Relaxed point defects in Li2MgGeSe4 (I-4)

Each is one defect in a periodic cell, named by the atoms that it adds and removes. Nearby atoms may have rearranged, and its site needn't be the most stable one. Unless it was free, the lattice is the bulk crystal's, which may come from another functional.

One Se vacancy (Ge6Li12Mg6Se23, charge -2), relaxed in r2SCAN:
47
Lattice="2.9701 -8.9103 -5.5356 2.9701 8.9103 -5.5356 8.9103 -2.9701 5.5356" pbc="T T T"
Li 5.856 -2.775 -7.838
Se 4.142 1.56 -7.178
Se 4.173 -4.568 -6.779
Se 7.535 -0.962 -6.698
Se 6.93 3.362 -6.165
Li 8.817 -3.035 -5.784
Mg 5.975 -5.897 -5.508
Li 3.056 -2.579 -5.521
Mg 6.049 0.918 -5.526
Li 2.958 3.112 -5.432
Mg 5.776 5.465 -5.286
Se 10.522 -1.68 -4.401
Se 4.783 -1.098 -4.374
Se 4.559 -7.564 -4.152
Se 7.24 -4.156 -4.201
Se 13.319 -4.415 -4.067
Se 4.21 4.389 -3.637
Li 8.888 -5.804 -3.115
Li 2.966 -5.972 -2.864
Ge 11.838 -2.97 -2.891
Ge 5.837 2.627 -2.901
Ge 5.958 -8.902 -2.792
Ge 5.695 -2.799 -2.747
Li 9.282 -0.336 -2.692
Li 3.111 -0.021 -2.724
Li 8.811 5.804 -2.713
Se 7.538 -7.51 -1.654
Se 10.416 -4.326 -1.567
Se 10.52 1.583 -1.55
Se 10.552 -10.416 -1.469
Se 7.408 -1.412 -1.499
Se 7.255 4.185 -1.487
Se 1.544 -1.775 -1.39
Se 4.498 1.449 -1.193
Li 6.299 -5.888 -0.251
Mg 9.04 -8.894 -0.1
Mg 8.914 -2.841 -0.069
Mg 8.923 2.961 -0.058
Li 0.101 -0.13 -0.032
Li 5.92 -0.145 0.066
Se 10.421 -7.206 1.295
Se 7.611 -4.535 1.411
Se 4.241 -1.558 1.439
Se 7.585 1.299 1.378
Se 10.374 -1.39 1.484
Ge 9.012 -5.951 2.721
Ge 8.938 -0.023 2.789

One Se vacancy (Ge6Li12Mg6Se23, charge -1, atomic moments summing to 0.6 μB), relaxed in r2SCAN:
47
Lattice="2.9701 -8.9103 -5.5356 2.9701 8.9103 -5.5356 8.9103 -2.9701 5.5356" pbc="T T T"
Li 5.86 -2.76 -7.891
Se 4.148 1.539 -7.093
Se 4.188 -4.56 -6.834
Se 7.526 -0.945 -6.692
Se 7.017 3.509 -6.233
Li 8.854 -2.957 -5.79
Mg 5.941 -5.934 -5.576
Li 3.035 -2.69 -5.513
Mg 6.134 1.007 -5.52
Mg 5.77 5.525 -5.288
Se 4.789 -1.186 -4.364
Se 10.512 -1.673 -4.319
Se 7.322 -4.238 -4.238
Se 4.558 -7.541 -4.138
Se 13.308 -4.382 -4.079
Se 4.213 4.389 -3.677
Li 8.957 -5.885 -3.041
Ge 5.909 -2.779 -2.941
Ge 5.831 2.663 -2.942
Ge 5.957 -8.875 -2.778
Li 2.935 -5.981 -2.838
Ge 11.853 -2.977 -2.845
Li 9.229 -0.31 -2.67
Li 3.068 -0.052 -2.727
Li 8.799 5.807 -2.709
Se 7.527 -7.505 -1.617
Se 10.542 -10.411 -1.461
Se 10.441 -4.353 -1.529
Se 7.345 -1.49 -1.468
Se 10.483 1.587 -1.534
Se 7.212 4.176 -1.49
Se 1.515 -1.756 -1.389
Se 4.503 1.446 -1.271
Li 6.338 -5.844 -0.264
Mg 9.018 -8.911 -0.077
Mg 8.902 2.977 -0.05
Mg 8.927 -2.912 -0.026
Li 0.096 -0.099 -0.03
Li 5.868 -0.126 0.067
Li 11.823 0.152 0.1
Se 10.39 -7.24 1.333
Se 7.574 1.275 1.349
Se 7.586 -4.545 1.442
Se 4.238 -1.528 1.47
Se 10.36 -1.397 1.468
Ge 8.989 -5.961 2.741
Ge 8.921 -0.038 2.78

One Li vacancy (Ge6Li11Mg6Se24, charge -1), relaxed in r2SCAN:
47
Lattice="2.9701 -8.9103 -5.5356 2.9701 8.9103 -5.5356 8.9103 -2.9701 5.5356" pbc="T T T"
Li 5.926 -2.871 -8.417
Se 4.377 -4.487 -7.012
Se 7.546 -1.387 -6.961
Se 4.317 1.388 -6.964
Mg 5.877 -5.96 -5.535
Li 8.894 -2.974 -5.54
Mg 5.92 -0.005 -5.541
Se 4.546 -7.706 -4.234
Se 13.297 -4.183 -4.228
Se 7.296 -4.344 -4.12
Se 4.515 -1.591 -4.081
Se 10.454 -1.592 -4.116
Se 7.325 1.602 -4.112
Se 4.568 4.331 -4.124
Li 2.991 -6.056 -2.875
Ge 5.95 -8.913 -2.801
Li 8.905 -5.953 -2.781
Ge 5.915 -2.981 -2.768
Ge 11.88 -2.98 -2.81
Li 8.896 -0.009 -2.767
Ge 5.939 2.972 -2.76
Li 2.862 -0.024 -2.674
Ge 11.904 2.958 -2.734
Se 4.541 -4.386 -1.452
Se 7.311 -7.526 -1.428
Se 10.515 -4.374 -1.445
Se 7.286 -1.601 -1.413
Se 10.495 1.549 -1.434
Se 4.569 1.587 -1.413
Se 7.304 4.348 -1.401
Se 10.676 -10.304 -1.307
Se 1.232 -1.571 -1.305
Mg 8.935 -8.945 -0.026
Li 11.882 -5.953 -0.01
Li 5.943 -5.938 -0.004
Mg 8.923 -2.985 0.008
Mg 2.967 -2.934 -0.018
Li 5.929 0 0.016
Li 11.876 0 -0.003
Mg 8.961 2.992 0.032
Se 10.306 -7.312 1.422
Se 7.532 -4.595 1.429
Se 10.304 -1.356 1.424
Se 7.532 1.369 1.417
Se 4.425 -1.414 1.474
Ge 8.909 0.008 2.796
Li 6.054 -2.958 2.879

One Mg vacancy (Ge6Li12Mg5Se24, charge -2), loosely relaxed in r2SCAN:
47
Lattice="2.9701 -8.9103 -5.5356 2.9701 8.9103 -5.5356 8.9103 -2.9701 5.5356" pbc="T T T"
Ge 8.911 -0.03 -8.238
Li 5.988 -2.764 -8.11
Li 5.913 2.78 -8.125
Se 4.3 -4.544 -6.935
Se 7.524 -1.147 -6.789
Se 4.333 1.214 -6.801
Li 8.823 -2.917 -5.593
Li 3.036 2.986 -5.582
Mg 5.939 -5.947 -5.533
Li 2.982 -2.908 -5.462
Mg 11.887 -0.002 -5.527
Li 8.872 2.877 -5.504
Mg 5.934 5.921 -5.523
Se 4.739 -1.609 -4.253
Se 7.095 1.622 -4.262
Se 4.573 -7.56 -4.108
Se 7.356 -4.379 -4.108
Se 13.272 -4.318 -4.102
Se 10.482 -1.618 -4.137
Se 4.471 4.455 -4.025
Li 8.707 0.041 -2.966
Li 3.162 -0.058 -2.927
Li 8.931 -5.952 -2.818
Ge 5.898 -2.989 -2.822
Ge 5.948 2.996 -2.822
Li 8.894 5.919 -2.787
Ge 11.888 -2.923 -2.714
Se 7.384 -7.49 -1.45
Se 10.475 -4.397 -1.454
Se 1.4 -1.575 -1.475
Se 10.477 1.568 -1.476
Se 10.527 -10.315 -1.438
Se 4.583 -4.388 -1.395
Se 7.285 -1.602 -1.434
Se 4.573 1.605 -1.434
Se 7.292 4.391 -1.41
Mg 8.91 -2.974 -0.035
Li 0.028 -0.015 0.007
Li 5.922 -0.009 -0.039
Mg 8.928 3.006 -0.012
Se 7.533 -4.608 1.402
Se 4.372 -1.368 1.42
Se 10.319 -1.359 1.4
Se 7.548 1.342 1.38
Se 10.346 -7.355 1.476
Ge 8.924 -5.964 2.759
Ge 8.933 -0.007 2.756

One Mg vacancy (Ge6Li12Mg5Se24, charge -1, atomic moments summing to 0.6 μB), loosely relaxed in r2SCAN:
47
Lattice="2.9701 -8.9103 -5.5356 2.9701 8.9103 -5.5356 8.9103 -2.9701 5.5356" pbc="T T T"
Ge 8.912 -0.002 -8.268
Li 5.946 -2.813 -8.164
Li 5.968 2.803 -8.154
Se 4.307 -4.536 -6.949
Se 7.442 -1.111 -6.847
Se 4.391 1.141 -6.839
Li 8.827 -2.885 -5.58
Mg 5.937 -5.916 -5.529
Li 2.976 -2.937 -5.488
Li 3.04 2.949 -5.543
Li 8.873 2.879 -5.503
Mg 5.928 5.935 -5.526
Se 4.676 -1.56 -4.197
Se 7.079 1.595 -4.24
Se 4.57 -7.546 -4.124
Se 13.275 -4.355 -4.141
Se 7.35 -4.323 -4.114
Se 10.519 -1.606 -4.115
Se 4.485 4.427 -4.048
Li 3.091 -0.009 -2.859
Li 8.766 0.052 -2.931
Li 8.918 -5.961 -2.821
Ge 11.891 -3.002 -2.754
Ge 5.938 -2.934 -2.797
Ge 5.922 2.986 -2.797
Li 8.915 5.909 -2.787
Se 10.477 -4.409 -1.452
Se 1.388 -1.573 -1.465
Se 10.509 1.542 -1.466
Se 10.535 -10.314 -1.449
Se 7.36 -7.496 -1.434
Se 4.594 -4.345 -1.413
Se 7.313 -1.562 -1.42
Se 4.564 1.606 -1.405
Se 7.284 4.391 -1.42
Mg 8.947 -8.906 -0.002
Mg 8.909 -2.981 -0.022
Li 0.024 -0.01 -0.006
Li 5.914 -0.007 -0.013
Mg 8.912 2.969 -0.038
Se 7.533 -4.63 1.399
Se 4.361 -1.377 1.443
Se 10.319 -1.368 1.405
Se 7.533 1.342 1.388
Se 10.364 -7.359 1.484
Ge 8.931 -0.002 2.75
Ge 8.933 -5.97 2.763

One Ge vacancy (Ge5Li12Mg6Se24, charge -4), relaxed in r2SCAN:
47
Lattice="2.9701 -8.9103 -5.5356 2.9701 8.9103 -5.5356 8.9103 -2.9701 5.5356" pbc="T T T"
Li 6.07 -3.13 -8.313
Ge 8.916 -0.052 -8.297
Li 5.889 2.961 -8.034
Se 4.271 -4.605 -6.915
Se 7.607 -1.46 -6.948
Se 4.29 1.338 -6.752
Mg 5.916 -6.137 -5.583
Li 8.91 2.807 -5.594
Li 9.075 -2.96 -5.485
Mg 11.856 -0.032 -5.542
Mg 5.748 5.957 -5.492
Li 2.994 8.894 -5.522
Mg 6.16 0.031 -5.429
Se 7.256 -4.336 -4.193
Se 4.564 -1.629 -4.192
Se 7.501 1.556 -4.169
Se 4.468 4.407 -4.193
Se 4.452 -7.528 -3.951
Se 10.523 -1.531 -3.953
Se 13.398 -4.351 -3.945
Li 8.934 -5.94 -3.032
Ge 5.901 -2.995 -2.791
Li 3.084 0.097 -2.815
Li 8.814 0.106 -2.803
Ge 11.945 -2.961 -2.702
Li 8.778 5.82 -2.711
Se 7.424 -7.519 -1.556
Se 1.39 -1.473 -1.585
Se 10.479 -10.349 -1.466
Se 10.472 -4.403 -1.479
Se 10.481 1.648 -1.463
Se 7.27 -1.588 -1.442
Se 4.437 1.492 -1.407
Se 4.566 -4.307 -1.349
Se 7.396 4.479 -1.274
Li 5.78 0.046 -0.09
Li 11.837 -5.959 -0.004
Mg 8.897 -2.962 -0.048
Li 11.861 0.2 0.029
Mg 8.954 3.169 -0.024
Se 7.519 -4.602 1.322
Se 7.586 1.345 1.306
Se 4.34 -1.39 1.408
Se 10.285 -1.344 1.355
Se 10.309 -7.351 1.456
Ge 8.887 -5.911 2.743
Ge 8.887 -0.011 2.734

One Ge vacancy (Ge5Li12Mg6Se24, charge -3, atomic moments summing to 0.6 μB), relaxed in r2SCAN:
47
Lattice="2.9701 -8.9103 -5.5356 2.9701 8.9103 -5.5356 8.9103 -2.9701 5.5356" pbc="T T T"
Li 6.018 -3.049 -8.261
Ge 8.916 -0.019 -8.291
Li 5.911 2.952 -8.123
Se 4.266 -4.583 -6.93
Se 7.603 -1.402 -6.915
Se 4.312 1.352 -6.802
Mg 5.938 -6.09 -5.633
Li 9.047 -3.018 -5.555
Mg 11.861 -0.027 -5.542
Li 8.876 2.854 -5.519
Li 2.978 3.079 -5.466
Mg 6.112 0.06 -5.386
Mg 5.808 5.907 -5.421
Se 7.274 -4.348 -4.186
Se 4.557 -1.642 -4.178
Se 7.452 1.577 -4.053
Se 4.435 4.401 -4.092
Se 4.494 -7.523 -4.014
Se 13.359 -4.342 -4.002
Se 10.517 -1.589 -4.021
Li 8.92 -5.948 -2.944
Ge 5.901 -3.009 -2.79
Li 3.015 0.035 -2.809
Li 8.856 0.061 -2.769
Li 8.84 5.881 -2.774
Ge 11.939 -2.966 -2.72
Se 10.487 -10.322 -1.472
Se 7.374 -7.499 -1.489
Se 10.488 -4.39 -1.464
Se 1.391 -1.545 -1.497
Se 4.447 1.514 -1.514
Se 4.565 -4.338 -1.354
Se 7.269 -1.606 -1.44
Se 10.523 1.61 -1.425
Se 7.403 4.464 -1.432
Li 5.837 0.095 -0.14
Mg 8.928 3.151 -0.084
Li 11.834 -5.959 -0.004
Mg 8.894 -2.976 -0.04
Li 0.013 -0.002 0
Se 7.569 1.372 1.311
Se 7.541 -4.612 1.359
Se 10.272 -1.358 1.369
Se 4.349 -1.324 1.382
Se 10.316 -7.354 1.451
Ge 8.885 0.007 2.723
Ge 8.909 -5.94 2.764

One interstitial Se atom (Ge6Li12Mg6Se25, charge -2), relaxed in r2SCAN:
49
Lattice="2.9701 -8.9103 -5.5356 2.9701 8.9103 -5.5356 8.9103 -2.9701 5.5356" pbc="T T T"
Li 5.978 -0.044 -10.864
Li 5.83 -3.126 -8.253
Ge 8.9 -0.011 -8.241
Se 4.347 1.379 -7.097
Se 7.552 -1.509 -6.967
Se 4.591 -4.764 -6.65
Li 8.998 -3.345 -5.635
Mg 5.837 -0.11 -5.629
Mg 11.945 -0.123 -5.548
Mg 6.479 -5.977 -5.352
Mg 5.841 6.039 -5.406
Se 9.033 -5.818 -4.992
Se 7.268 1.56 -4.365
Se 4.384 4.329 -4.255
Se 10.44 -1.7 -4.186
Se 4.678 -7.459 -4.063
Se 13.194 -4.457 -4.147
Se 4.351 -1.557 -4.148
Se 7.235 -4.005 -3.707
Ge 5.876 2.945 -3.015
Li 8.778 -0.015 -2.864
Ge 11.857 -3.024 -2.833
Li 2.834 -0.141 -2.845
Ge 11.816 2.953 -2.791
Li 3.065 -5.86 -2.746
Li 8.933 -5.921 -2.585
Ge 5.756 -2.679 -2.579
Se 7.453 4.466 -2.083
Se 4.469 1.466 -1.826
Se 10.35 1.621 -1.48
Se 10.559 -4.323 -1.352
Se 1.265 -1.585 -1.41
Se 10.623 -10.486 -1.336
Se 7.309 -7.585 -1.316
Se 4.454 -4.208 -1.275
Se 7.152 -1.278 -1.183
Li 11.778 -0.042 -0.155
Li 11.903 -6.086 -0.062
Li 5.902 -5.886 -0.084
Mg 8.874 -2.853 -0.11
Mg 8.558 3.033 -0.082
Li 5.94 0.559 0.14
Se 7.592 -4.599 1.265
Se 4.363 -1.161 1.33
Se 10.429 -1.515 1.393
Se 10.281 -7.352 1.452
Se 7.853 1.238 1.811
Li 6.129 -2.763 2.41
Ge 9.21 -0.198 2.961

One interstitial Se atom (Ge6Li12Mg6Se25, charge -1, atomic moments summing to 0.6 μB), relaxed in r2SCAN:
49
Lattice="2.9701 -8.9103 -5.5356 2.9701 8.9103 -5.5356 8.9103 -2.9701 5.5356" pbc="T T T"
Li 5.919 -0.054 -10.872
Li 5.853 -3.078 -8.33
Ge 8.895 -0.015 -8.249
Se 4.31 1.348 -7.078
Se 7.54 -1.508 -6.988
Se 4.547 -4.633 -6.698
Li 8.942 -3.328 -5.677
Mg 5.858 -0.095 -5.637
Li 2.999 -3.023 -5.479
Mg 11.929 -0.113 -5.514
Mg 5.862 6.047 -5.476
Mg 6.245 -5.922 -5.304
Se 8.822 -6.041 -5.155
Se 7.321 1.586 -4.4
Se 4.422 4.339 -4.318
Se 13.14 -4.473 -4.179
Se 10.42 -1.732 -4.204
Se 4.601 -7.495 -4.047
Se 4.434 -1.493 -4.044
Se 7.238 -4.031 -3.785
Ge 5.971 3.033 -3.107
Li 8.82 -0.026 -2.894
Ge 11.833 -3.045 -2.834
Ge 11.807 2.95 -2.781
Li 3.032 -5.87 -2.695
Li 2.829 -0.158 -2.718
Li 8.894 -5.974 -2.622
Ge 5.847 -2.691 -2.551
Se 7.475 4.493 -2.018
Se 4.588 1.59 -1.79
Se 10.344 1.599 -1.49
Se 10.529 -4.364 -1.37
Se 1.228 -1.583 -1.382
Se 10.633 -10.42 -1.33
Se 7.314 -7.591 -1.338
Se 4.525 -4.208 -1.286
Se 7.264 -1.318 -1.194
Li 11.77 -0.045 -0.167
Li 5.967 -5.873 -0.093
Mg 8.55 2.977 -0.112
Mg 8.973 -2.858 -0.015
Li 5.962 0.334 0.164
Se 7.601 -4.578 1.291
Se 4.345 -1.201 1.338
Se 10.282 -7.347 1.477
Se 10.494 -1.461 1.494
Se 7.81 1.219 1.734
Li 6.151 -2.746 2.448
Ge 9.195 -0.129 2.98

One interstitial Mg atom (Ge6Li12Mg7Se24, charge +1, atomic moments summing to 0.7 μB), relaxed in r2SCAN:
49
Lattice="2.9701 -8.9103 -5.5356 2.9701 8.9103 -5.5356 8.9103 -2.9701 5.5356" pbc="T T T"
Li 5.956 -2.986 -8.472
Ge 8.667 0.036 -8.325
Li 5.973 2.934 -8.179
Se 4.393 -4.46 -7.025
Se 7.365 -1.499 -6.977
Se 4.316 1.358 -6.938
Li 8.859 -2.932 -5.594
Mg 5.916 -5.908 -5.545
Li 3.027 -2.995 -5.487
Li 14.761 -2.966 -5.527
Mg 5.867 -0.086 -5.498
Li 9.002 2.925 -5.434
Mg 11.959 0.072 -5.237
Se 4.36 -7.415 -4.223
Se 7.373 -4.348 -4.153
Se 13.232 -4.347 -4.151
Se 4.566 4.305 -4.215
Se 10.491 -1.649 -4.122
Se 7.32 1.556 -4.14
Se 4.535 -1.66 -3.988
Mg 8.827 -8.887 -2.873
Li 8.838 5.772 -2.905
Ge 6.006 -3.034 -2.755
Ge 11.886 -2.994 -2.757
Li 8.926 -0.018 -2.811
Ge 5.926 2.955 -2.842
Li 8.944 -5.746 -2.725
Li 2.985 -0.041 -2.676
Ge 11.926 2.986 -2.687
Se 10.479 -10.214 -1.483
Se 7.424 -1.646 -1.468
Se 7.238 4.391 -1.489
Se 4.72 -4.468 -1.389
Se 10.583 -4.399 -1.376
Se 4.557 1.623 -1.449
Se 10.501 1.572 -1.43
Se 7.499 -7.469 -1.332
Se 1.355 -1.556 -1.313
Li 5.941 -0.075 -0.345
Mg 3.026 -3.081 -0.128
Mg 8.895 3.058 -0.132
Mg 8.969 -3.013 0.022
Li 11.87 -0.015 -0.047
Se 4.361 -1.381 1.278
Se 7.572 1.311 1.332
Se 10.39 -1.406 1.44
Se 7.587 -4.596 1.463
Se 10.442 -7.27 1.605
Ge 9.074 0.019 2.738

One interstitial Ge atom (Ge7Li12Mg6Se24, charge +4), loosely relaxed in r2SCAN:
49
Lattice="2.9701 -8.9103 -5.5356 2.9701 8.9103 -5.5356 8.9103 -2.9701 5.5356" pbc="T T T"
Li 5.972 -0.06 -10.96
Li 5.999 -2.918 -8.424
Ge 8.942 -0.025 -8.277
Li 5.818 2.941 -8.337
Se 4.38 -4.463 -6.999
Se 7.546 -1.454 -7.03
Se 4.267 1.425 -6.952
Mg 5.997 0.055 -5.735
Li 8.801 -2.887 -5.497
Ge 8.935 -5.963 -5.372
Mg 5.755 -5.938 -5.426
Mg 11.799 0.027 -5.344
Se 4.603 -1.577 -4.252
Se 7.399 1.623 -4.265
Se 4.529 4.352 -4.245
Se 7.538 -4.662 -4.077
Se 10.434 -1.7 -4.099
Se 4.517 -7.591 -4.031
Se 13.264 -4.301 -4.048
Li 2.629 -0.294 -3.153
Ge 5.961 2.974 -3.086
Li 8.987 0.071 -2.912
Ge 11.836 -2.978 -2.71
Ge 11.874 2.984 -2.739
Ge 5.675 -2.597 -2.526
Li 9.04 -6.085 -2.388
Se 4.609 -4.325 -1.5
Se 7.414 -1.531 -1.522
Se 10.542 1.516 -1.478
Se 1.332 -1.533 -1.414
Se 4.646 1.683 -1.437
Se 7.22 4.269 -1.418
Se 7.284 -7.579 -1.339
Se 10.546 -4.348 -1.272
Se 10.528 -10.262 -1.228
Li 6.026 -5.855 -0.053
Li 11.855 -5.999 0.03
Mg 8.785 -3.076 0.044
Mg 2.98 -2.894 -0.037
Li 5.96 -0.127 -0.031
Li 11.856 -0.001 -0.038
Mg 9.158 2.991 -0.037
Se 7.453 1.505 1.249
Se 10.291 -7.244 1.44
Se 4.406 -1.377 1.439
Se 10.168 -1.277 1.361
Se 7.406 -4.56 1.554
Li 6.158 -2.689 2.712
Ge 9.119 -0.223 3.101

One interstitial Ge atom (Ge7Li12Mg6Se24, charge +2), loosely relaxed in r2SCAN:
49
Lattice="2.9701 -8.9103 -5.5356 2.9701 8.9103 -5.5356 8.9103 -2.9701 5.5356" pbc="T T T"
Li 6.227 -2.669 -8.149
Se 4.457 1.261 -7.073
Se 4.208 -4.658 -6.938
Se 7.718 -1.287 -6.811
Mg 5.94 -5.988 -5.486
Li 8.884 -3.016 -5.452
Mg 5.959 -0.029 -5.472
Mg 11.798 0 -5.503
Li 2.955 8.834 -5.494
Se 4.434 4.338 -4.167
Se 4.522 -7.587 -4.116
Se 13.251 -4.504 -4.128
Se 7.291 -4.344 -4.102
Se 10.504 -1.706 -4.105
Se 4.533 -1.638 -4.124
Se 7.296 1.675 -4.13
Ge 5.993 -8.856 -2.769
Li 3.032 -5.939 -2.795
Li 8.921 -5.891 -2.786
Ge 11.877 -3.052 -2.758
Ge 5.908 -2.983 -2.754
Li 8.843 -0.069 -2.85
Li 3.011 -0.046 -2.777
Ge 5.868 2.944 -2.778
Se 7.37 -7.456 -1.465
Se 1.333 -1.541 -1.477
Se 10.509 1.573 -1.505
Se 7.166 4.458 -1.523
Se 10.334 -10.476 -1.362
Se 4.549 -4.361 -1.398
Se 10.523 -4.399 -1.399
Se 7.278 -1.562 -1.446
Se 4.543 1.565 -1.432
Li 12.013 -0.121 -0.335
Mg 8.773 3.042 -0.25
Li 5.949 -5.936 -0.053
Mg 8.89 -2.962 -0.074
Mg 2.94 -2.907 -0.061
Li 11.846 -5.932 0.041
Li 5.939 0.004 -0.025
Se 10.314 -7.356 1.417
Se 7.525 -4.579 1.371
Se 4.338 -1.328 1.376
Se 7.57 1.343 1.432
Se 10.275 -1.32 1.466
Ge 10.588 1.506 1.453
Li 5.849 -3.011 2.604
Ge 8.948 -5.912 2.684
Ge 8.695 -0.196 2.888

One interstitial Ge atom (Ge7Li12Mg6Se24, charge +3, atomic moments summing to 0.7 μB), relaxed in r2SCAN:
49
Lattice="2.9701 -8.9103 -5.5356 2.9701 8.9103 -5.5356 8.9103 -2.9701 5.5356" pbc="T T T"
Li 5.946 -0.026 -11.006
Li 5.978 -2.93 -8.391
Ge 8.93 -0.018 -8.276
Li 5.876 2.977 -8.32
Se 4.362 -4.438 -7.008
Se 7.531 -1.437 -7.017
Se 4.295 1.416 -6.986
Mg 5.945 0.017 -5.68
Mg 5.707 -5.922 -5.479
Li 2.97 -2.979 -5.51
Li 8.819 -2.87 -5.514
Mg 11.855 0.01 -5.421
Ge 8.91 -5.921 -5.313
Se 4.594 -1.58 -4.171
Se 7.38 1.599 -4.236
Se 4.534 4.352 -4.233
Se 4.519 -7.597 -4.056
Se 7.346 -4.465 -4.071
Se 13.273 -4.312 -4.084
Se 10.465 -1.681 -4.133
Ge 5.952 2.967 -3.056
Li 2.711 -0.266 -2.984
Li 8.955 0 -2.882
Ge 11.864 2.973 -2.765
Ge 11.851 -2.98 -2.742
Ge 5.86 -2.818 -2.668
Li 8.953 -6.012 -2.416
Se 4.592 -4.338 -1.458
Se 7.384 -1.538 -1.472
Se 10.519 1.504 -1.5
Se 1.299 -1.57 -1.387
Se 4.62 1.687 -1.428
Se 7.259 4.266 -1.427
Se 10.568 -10.243 -1.299
Se 7.271 -7.567 -1.337
Se 10.536 -4.347 -1.332
Li 11.859 -0.018 -0.061
Li 5.988 -5.863 -0.041
Mg 8.867 -2.998 0.045
Mg 2.999 -2.901 -0.047
Li 5.954 -0.137 -0.004
Mg 9.135 2.918 0.014
Se 10.3 -7.25 1.425
Se 10.293 -1.321 1.417
Se 7.506 1.398 1.391
Se 7.451 -4.548 1.499
Se 4.397 -1.387 1.468
Li 6.14 -2.747 2.752
Ge 9.013 -0.065 2.909

One interstitial Ge atom (Ge7Li12Mg6Se24, charge +1, atomic moments summing to 0.6 μB), loosely relaxed in r2SCAN:
49
Lattice="2.9701 -8.9103 -5.5356 2.9701 8.9103 -5.5356 8.9103 -2.9701 5.5356" pbc="T T T"
Li 6.277 -2.589 -8.157
Se 4.236 -4.627 -7
Se 4.452 1.317 -7.019
Se 7.742 -1.259 -6.809
Mg 11.788 0.016 -5.552
Mg 5.93 -5.989 -5.543
Mg 5.992 0 -5.462
Li 8.916 -2.976 -5.432
Se 4.514 -7.602 -4.162
Se 4.535 -1.631 -4.151
Se 13.279 -4.499 -4.082
Se 7.273 -4.337 -4.137
Se 10.447 -1.57 -4.067
Se 7.421 1.566 -4.059
Se 4.431 4.387 -4.07
Ge 5.993 -8.854 -2.803
Li 2.987 -5.96 -2.838
Li 8.928 -5.871 -2.828
Ge 5.882 -2.999 -2.77
Ge 11.857 -2.974 -2.769
Li 2.998 -0.03 -2.816
Ge 5.938 2.894 -2.766
Li 8.826 5.882 -2.842
Li 8.869 -0.073 -2.689
Se 7.37 -7.432 -1.526
Se 1.351 -1.542 -1.534
Se 10.38 -10.42 -1.388
Se 4.507 -4.39 -1.427
Se 10.501 -4.369 -1.419
Se 7.233 -1.613 -1.413
Se 4.542 1.525 -1.431
Se 10.563 1.571 -1.448
Se 7.204 4.413 -1.437
Li 11.962 -0.178 -0.18
Mg 8.778 2.973 -0.165
Li 5.917 -5.984 -0.067
Mg 2.887 -2.936 -0.079
Li 11.855 -5.916 -0.027
Mg 8.849 -3.016 -0.038
Li 5.875 -0.049 -0.009
Li 11.855 5.83 -0.019
Se 10.317 -7.338 1.355
Se 7.464 -4.617 1.384
Se 4.313 -1.399 1.393
Se 10.249 -1.401 1.424
Se 7.463 1.329 1.401
Ge 10.753 1.691 1.429
Ge 8.936 -5.937 2.667
Ge 8.732 -0.148 2.784

Se in place of one Li atom (Ge6Li11Mg6Se25, charge +1), relaxed in r2SCAN:
48
Lattice="2.9701 -8.9103 -5.5356 2.9701 8.9103 -5.5356 8.9103 -2.9701 5.5356" pbc="T T T"
Se 5.444 2.45 -8.668
Li 5.917 -3.025 -8.308
Ge 9.004 -0.109 -8.238
Se 7.527 -1.44 -6.979
Se 4.212 1.258 -7.009
Se 4.318 -4.556 -6.935
Li 8.872 -3.007 -5.562
Mg 5.958 -5.875 -5.495
Li 3.044 -2.97 -5.484
Li 14.76 -2.987 -5.534
Mg 11.932 -0.106 -5.55
Mg 6.073 0.004 -5.482
Li 2.964 3.066 -5.507
Se 4.632 -7.719 -4.148
Se 13.236 -4.408 -4.138
Se 7.365 -4.302 -4.072
Se 10.449 -1.649 -4.149
Se 4.582 -1.527 -4.128
Se 7.359 1.692 -4.126
Se 4.554 4.357 -4.121
Ge 11.72 -3.151 -2.88
Ge 6.006 -2.865 -2.753
Li 8.928 0.058 -2.838
Ge 5.923 2.992 -2.762
Li 8.903 5.91 -2.781
Li 8.85 -5.996 -2.743
Li 2.979 0.021 -2.747
Ge 11.804 3.072 -2.698
Se 10.543 -10.349 -1.488
Se 4.629 -4.254 -1.512
Se 7.384 -1.452 -1.454
Se 10.466 -4.424 -1.369
Se 1.342 -1.541 -1.386
Se 4.569 1.607 -1.399
Se 10.5 1.578 -1.436
Se 7.293 4.379 -1.427
Se 7.296 -7.581 -1.344
Li 5.898 -5.871 -0.086
Mg 3 -2.987 -0.038
Mg 8.891 -2.901 -0.003
Li 5.958 0.024 -0.013
Mg 8.842 2.919 -0.031
Se 10.195 -7.247 1.44
Se 7.501 -4.561 1.378
Se 4.414 -1.388 1.398
Se 10.349 -1.348 1.408
Se 7.501 1.352 1.454
Ge 8.93 -0.005 2.752

Se in place of one Li atom (Ge6Li11Mg6Se25, charge -1), loosely relaxed in r2SCAN:
48
Lattice="2.9701 -8.9103 -5.5356 2.9701 8.9103 -5.5356 8.9103 -2.9701 5.5356" pbc="T T T"
Li 5.958 2.785 -8.396
Li 6.086 -2.942 -8.277
Ge 8.905 -0.035 -8.283
Se 4.485 -4.509 -6.985
Se 7.579 -1.426 -6.865
Se 4.372 1.365 -6.872
Se 13.323 -2.379 -6.054
Li 3.044 3.017 -5.611
Mg 5.918 -6.036 -5.464
Li 3.023 -3.087 -5.504
Mg 5.962 -0.051 -5.455
Li 8.93 2.91 -5.506
Li 8.91 -2.998 -5.403
Mg 11.843 -0.313 -5.442
Se 4.525 -7.74 -4.183
Se 4.569 -1.694 -4.057
Se 4.558 4.307 -4.11
Se 7.342 -4.437 -4.024
Se 7.349 1.575 -4.028
Se 13.338 -4.254 -3.928
Se 10.337 -1.631 -3.818
Li 9.024 -6.096 -2.724
Ge 5.941 -3.066 -2.696
Li 2.998 -0.06 -2.693
Ge 5.93 2.958 -2.732
Li 9.012 5.812 -2.746
Ge 11.843 -3 -2.609
Li 8.83 0.042 -2.525
Se 7.248 4.456 -1.473
Se 4.549 -4.478 -1.413
Se 1.366 -1.615 -1.428
Se 4.605 1.546 -1.368
Se 10.582 1.636 -1.433
Se 7.307 -7.627 -1.332
Se 10.525 -4.448 -1.284
Se 7.233 -1.641 -1.306
Mg 9.159 3.354 -0.205
Mg 2.969 -2.996 -0.035
Mg 8.936 -2.964 0.066
Li 6 0.04 0.167
Se 7.814 1.626 1.102
Se 10.486 -1.355 1.344
Se 10.328 -7.466 1.352
Se 7.592 -4.647 1.409
Se 4.338 -1.417 1.431
Ge 9.174 0.239 2.481
Ge 9.044 -6.006 2.718
Se 7.196 -0.763 3.202
